Relaxed crystal structures

Cr6NiPt (Pm-3), relaxed in r2SCAN:
{"group": "Pm-3", "cell": {"a": 4.717}, "sites": [["Ni", "1a", 0, 0, 0], ["Pt", "1b", 0.5, 0.5, 0.5], ["Cr", "6f", 0.2418, 0, 0.5]]}

Cr6NiPt (Pm-3), no spin, relaxed in r2SCAN:
{"group": "Pm-3", "cell": {"a": 4.562}, "sites": [["Ni", "1a", 0, 0, 0], ["Pt", "1b", 0.5, 0.5, 0.5], ["Cr", "6f", 0.2271, 0, 0.5]]}
